Relaxed surfaces of AlSb (P63mc)

Miller indices refer to the conventional cell with roughly a = 4.3 Å, c = 7.1 Å. A slab's termination, or an adsorbate's site, needn't be the most stable one. Unless it was free, the lattice is the bulk crystal's, which may come from another functional.

A (10-10) slab (8 Al and 8 Sb atoms), relaxed in r2SCAN+rVV10:
16
Lattice="4.3394 0 0 0 7.1564 0 0 0 26.8067" pbc="T T F"
Sb 2.17 2.786 6.869
Al 2.17 0.369 7.743
Al 0 3.411 8.306
Sb 0 6.155 8.391
Sb 0 2.638 10.876
Al 0 7.12 10.922
Al 2.17 3.519 12.137
Sb 2.17 6.198 12.161
Sb 2.17 2.62 14.645
Al 2.17 7.097 14.67
Al 0 3.541 15.885
Sb 0 6.216 15.931
Sb 0 2.577 18.416
Al 0 6.989 18.5
Al 2.17 3.947 19.064
Sb 2.17 6.364 19.938

A (11-20) slab (14 Al and 14 Sb atoms), relaxed in r2SCAN+rVV10:
28
Lattice="7.1564 0 0 0 7.516 0 0 0 27.2981" pbc="T T F"
Sb 6.271 2.368 6.906
Sb 2.693 5.148 6.906
Al 3.827 2.922 7.682
Al 0.248 4.594 7.682
Al 7.091 1.315 9.223
Al 3.513 6.201 9.223
Sb 2.624 1.219 9.31
Sb 6.203 6.297 9.31
Al 3.532 2.499 11.487
Sb 6.213 2.501 11.462
Sb 2.635 5.015 11.462
Al 7.11 5.017 11.487
Sb 2.629 1.242 13.649
Al 7.111 1.265 13.649
Al 3.533 6.251 13.649
Sb 6.207 6.274 13.649
Al 3.532 2.499 15.811
Sb 6.213 2.501 15.836
Sb 2.635 5.015 15.836
Al 7.11 5.017 15.811
Sb 2.624 1.219 17.988
Sb 6.203 6.297 17.988
Al 7.091 1.315 18.076
Al 3.513 6.201 18.076
Al 3.827 2.922 19.616
Al 0.248 4.594 19.616
Sb 6.271 2.368 20.392
Sb 2.693 5.148 20.392

A (21-30) slab (16 Al and 16 Sb atoms), relaxed in r2SCAN+rVV10:
32
Lattice="7.1564 0 0 0 11.4809 0 0 0 24.6962" pbc="T T F"
Sb 2.69 9.129 6.908
Sb 6.253 6.391 7.438
Al 0.263 8.705 7.783
Al 3.808 7.089 8.092
Sb 2.748 1.723 8.245
Al 3.404 10.71 8.958
Sb 6.134 10.661 9.03
Al 0.329 1.445 9.104
Al 7.077 5.787 9.907
Sb 2.611 5.683 9.985
Al 3.484 3.162 10.357
Sb 6.179 3.307 10.436
Sb 2.602 9.831 11.372
Al 7.071 9.834 11.435
Al 3.507 7.359 11.876
Sb 6.193 7.357 11.897
Sb 2.614 2.484 12.8
Al 7.086 2.482 12.82
Al 3.493 0.006 13.261
Sb 6.18 0.009 13.324
Sb 2.601 6.533 14.261
Al 7.062 6.679 14.339
Sb 6.189 4.158 14.711
Al 3.499 4.053 14.79
Al 3.907 8.395 15.592
Al 6.982 10.612 15.738
Sb 2.556 10.661 15.666
Sb 6.326 8.118 16.451
Al 0.229 2.752 16.604
Al 3.841 1.136 16.914
Sb 2.675 3.45 17.259
Sb 6.268 0.711 17.789

A (10-13) slab (28 Al and 28 Sb atoms), relaxed in r2SCAN+rVV10 with the first 24 atoms held:
56
Lattice="8.6787 0 0 2.1697 13.3536 0 0 0 26.9429" pbc="T T F"
Al 2.17 6.813 11.168
Al 6.509 6.813 11.168
Sb 4.339 11.419 11.411
Sb 8.679 11.419 11.411
Al 2.17 12.961 11.504
Al 6.509 12.961 11.504
Sb 2.17 4.213 11.747
Sb 6.509 4.213 11.747
Al 4.339 3.64 13.182
Al 8.679 3.64 13.182
Sb 2.17 8.246 13.425
Sb 6.509 8.246 13.425
Al 4.339 9.788 13.518
Al 8.679 9.788 13.518
Sb 4.339 1.04 13.761
Sb 8.679 1.04 13.761
Al 2.17 0.468 15.196
Al 6.509 0.468 15.196
Sb 4.339 5.073 15.439
Sb 8.679 5.073 15.439
Al 2.17 6.616 15.532
Al 6.509 6.616 15.532
Sb 4.339 11.221 15.775
Sb 8.679 11.221 15.775
Sb 2.175 4.28 7.135
Sb 6.504 4.257 7.161
Sb 2.213 10.28 7.455
Sb 6.466 10.28 7.455
Al 7.386 12.629 7.936
Al 9.974 12.63 7.936
Al 4.344 5.492 8.034
Al 8.674 5.479 8.017
Al 8.679 10.037 8.987
Al 4.339 10.1 9.039
Sb 4.331 1.28 9.418
Sb 8.687 1.28 9.417
Al 2.17 2.84 9.383
Al 6.509 2.834 9.441
Sb 8.678 7.447 9.781
Sb 4.34 7.469 9.778
Al 2.17 10.7 17.311
Al 6.508 10.849 17.284
Sb 6.509 1.908 17.389
Sb 2.169 2.052 17.473
Al 4.421 3.516 17.63
Al 8.596 3.517 17.629
Sb 6.508 8.207 17.709
Sb 2.169 7.972 17.88
Al 4.471 6.87 18.659
Al 8.546 6.868 18.655
Al 8.683 13.139 18.929
Al 4.336 13.212 18.926
Sb 2.188 11.893 19.712
Sb 6.492 11.921 19.734
Sb 5.046 4.706 19.99
Sb 7.972 4.706 19.989
